Relaxed surfaces of TaGaSi (Cmcm)

Miller indices refer to the conventional cell with roughly a = 3.6 Å, b = 14.0 Å, c = 3.6 Å. A slab's termination, or an adsorbate's site, needn't be the most stable one. Unless it was free, the lattice is the bulk crystal's, which may come from another functional.

A (131) slab with H added as an adsorbate (8 Ga, 1 H, 8 Si and 8 Ta atoms), relaxed in RPBE with the first 12 atoms held:
25
Lattice="5.1834 0 0 -1.3407 8.0793 0 0 0 22.0557" pbc="T T F"
Ga -0.759 6.076 6.035
Si 3.178 3.019 6.102
Ga 1.838 5.863 6.106
Si 4.449 0.855 6.272
Ta 1.885 0.535 6.522
Ta 0.593 3.209 6.608
Ta 3.155 7.246 8.517
Si 0.582 1.611 8.577
Ga -0.688 4.722 8.552
Ga 1.908 4.665 8.571
Ta 3.218 2.093 8.682
Si 0.576 7.587 8.822
Si 3.264 0.497 10.735
Ta 0.626 5.987 10.863
Ta 0.679 0.826 11.027
Ga 1.919 3.409 11.005
Ga 4.52 3.363 11.03
Si 3.261 6.467 10.991
Ta 1.932 7.517 13.025
Ta 3.223 4.851 13.053
Si -0.625 7.234 13.26
Ga 4.553 1.959 13.496
Ga 1.943 2.219 13.487
Si 0.637 5.07 13.467
H 3.379 4.531 14.821

A (131) slab with H added as an adsorbate (8 Ga, 1 H, 8 Si and 8 Ta atoms), relaxed in RPBE with the first 12 atoms held:
25
Lattice="5.1834 0 0 -1.3407 8.0793 0 0 0 22.0557" pbc="T T F"
Ga -0.759 6.076 6.035
Si 3.178 3.019 6.102
Ga 1.838 5.863 6.106
Si 4.449 0.855 6.272
Ta 1.885 0.535 6.522
Ta 0.593 3.209 6.608
Ta 3.155 7.246 8.517
Si 0.582 1.611 8.577
Ga -0.688 4.722 8.552
Ga 1.908 4.665 8.571
Ta 3.218 2.093 8.682
Si 0.576 7.587 8.822
Si 3.289 0.491 10.728
Ta 0.632 5.979 10.887
Ta 0.714 0.833 11.013
Ga 1.97 3.424 10.97
Si 3.26 6.455 10.971
Ga 4.568 3.321 11.095
Ta 3.278 4.92 12.966
Ta 1.957 7.557 13.033
Si -0.608 7.302 13.251
Ga 2.029 2.314 13.477
Si 0.721 5.153 13.46
Ga 4.7 1.791 13.654
H -0.645 4.624 14.412

A (131) slab with H added as an adsorbate (8 Ga, 1 H, 8 Si and 8 Ta atoms), relaxed in RPBE with the first 12 atoms held:
25
Lattice="5.1834 0 0 -1.3407 8.0793 0 0 0 22.0557" pbc="T T F"
Ga -0.759 6.076 6.035
Si 3.178 3.019 6.102
Ga 1.838 5.863 6.106
Si 4.449 0.855 6.272
Ta 1.885 0.535 6.522
Ta 0.593 3.209 6.608
Ta 3.155 7.246 8.517
Si 0.582 1.611 8.577
Ga -0.688 4.722 8.552
Ga 1.908 4.665 8.571
Ta 3.218 2.093 8.682
Si 0.576 7.587 8.822
Si 3.28 0.481 10.719
Ga 1.946 3.428 10.946
Ta 0.649 5.983 10.901
Ga 4.542 3.341 11.006
Si 3.269 6.438 10.961
Ta 0.695 0.832 11.061
Ta 3.281 4.868 12.95
Si -0.638 7.177 13.141
Ta 1.951 7.621 13.055
Ga 2.036 2.222 13.381
Si 0.697 4.905 13.425
Ga 4.623 2.066 13.552
H 0.536 7.658 14.343

A (131) slab (8 Ga, 8 Si and 8 Ta atoms), relaxed in RPBE with the first 12 atoms held:
24
Lattice="5.1834 0 0 -1.3407 8.0793 0 0 0 22.0557" pbc="T T F"
Ga -0.759 6.076 6.035
Si 3.178 3.019 6.102
Ga 1.838 5.863 6.106
Si 4.449 0.855 6.272
Ta 1.885 0.535 6.522
Ta 0.593 3.209 6.608
Ta 3.155 7.246 8.517
Si 0.582 1.611 8.577
Ga -0.688 4.722 8.552
Ga 1.908 4.665 8.571
Ta 3.218 2.093 8.682
Si 0.576 7.587 8.822
Si 3.27 0.493 10.734
Ta 0.627 5.986 10.875
Ta 0.692 0.837 11.042
Ga 1.942 3.42 10.981
Ga 4.536 3.355 11.02
Si 3.262 6.473 10.975
Ta 3.246 4.88 12.949
Ta 1.956 7.542 13.032
Si -0.608 7.232 13.281
Ga 4.599 1.977 13.537
Ga 1.996 2.244 13.45
Si 0.661 5.067 13.459
